Relaxed structures: Hg0.5Cd0.5S/ZnTe on InP(001)

Each layer is strained to the substrate's lattice, and an alloy is one quasirandom cell.

A superlattice of the two layers (Cd12Hg12S24Te24Zn24), relaxed in r2SCAN:
96
Lattice="8.3226 0 0 0 8.3226 0 0 0 36.56" pbc="T T T"
Cd 4.164 4.16 0.744
Hg 8.309 8.313 0.66
Cd 8.317 4.156 0.777
Cd 4.16 8.322 0.76
S 2.085 4.158 2.204
S 6.234 4.179 2.219
S 2.067 8.32 2.198
S 6.242 8.307 2.213
Hg 2.077 2.068 3.699
Hg 6.238 2.073 3.694
Hg 2.084 6.249 3.701
Cd 6.243 6.25 3.703
S 4.158 2.085 5.189
S 8.318 2.082 5.183
S 4.177 6.227 5.175
S 8.312 6.242 5.168
Cd 4.157 4.159 6.649
Hg 8.313 4.166 6.67
Hg 4.163 8.313 6.659
Hg 8.32 8.319 6.664
S 2.094 4.181 8.127
S 6.215 4.161 8.138
S 2.081 8.314 8.148
S 6.241 8.318 8.158
Hg 2.09 2.093 9.61
Cd 6.241 2.084 9.594
Cd 2.082 6.241 9.613
Cd 6.235 6.234 9.604
S 4.184 2.085 11.086
S 8.307 2.097 11.068
S 4.161 6.242 11.071
S 8.318 6.217 11.053
Cd 4.167 4.167 12.537
Cd 8.32 4.161 12.546
Cd 4.161 8.321 12.526
Hg 8.312 8.315 12.524
S 2.088 0.002 13.989
S 2.084 4.163 13.984
S 6.243 4.182 14.001
S 6.224 8.311 14.009
Hg 2.083 2.084 15.479
Hg 6.244 2.088 15.475
Hg 2.084 6.243 15.481
Cd 6.246 6.244 15.478
S 0.002 2.085 16.979
S 4.164 2.087 16.982
S 4.179 6.25 16.967
S 8.313 6.246 16.965
Zn 4.167 0.002 18.147
Zn 0.006 4.172 18.146
Zn 4.165 4.175 18.149
Zn 0.007 8.321 18.145
Te 2.087 0.004 19.715
Te 6.249 0.005 19.717
Te 2.085 4.168 19.716
Te 6.248 4.166 19.717
Zn 2.088 2.086 21.278
Zn 6.25 2.085 21.28
Zn 2.086 6.248 21.281
Zn 6.248 6.247 21.28
Te 0.007 2.083 22.853
Te 4.167 2.083 22.853
Te 0.005 6.244 22.854
Te 4.167 6.245 22.854
Zn 0.004 0.003 24.424
Zn 4.165 0.002 24.426
Zn 0.004 4.163 24.425
Zn 4.165 4.163 24.426
Te 6.246 -0.001 26.001
Te 2.083 4.161 26.001
Te 6.246 4.161 26.001
Te 2.083 8.322 26
Zn 2.078 2.079 27.575
Zn 6.244 2.079 27.576
Zn 2.078 6.241 27.576
Zn 6.244 6.241 27.577
Te 4.16 2.075 29.149
Te -0.001 2.078 29.157
Te 0 6.239 29.158
Te 4.16 6.24 29.151
Zn 4.156 4.156 30.722
Zn 8.319 4.157 30.737
Zn 4.157 8.319 30.731
Zn 8.321 8.32 30.736
Te 2.082 4.157 32.307
Te 6.231 4.156 32.305
Te 2.08 8.32 32.311
Te 6.237 8.318 32.309
Zn 2.092 2.076 33.892
Zn 6.223 2.075 33.888
Zn 2.093 6.239 33.888
Zn 6.221 6.238 33.887
Te 8.317 2.115 35.434
Te 8.318 6.194 35.428
Te 4.159 2.074 35.463
Te 4.157 6.246 35.461
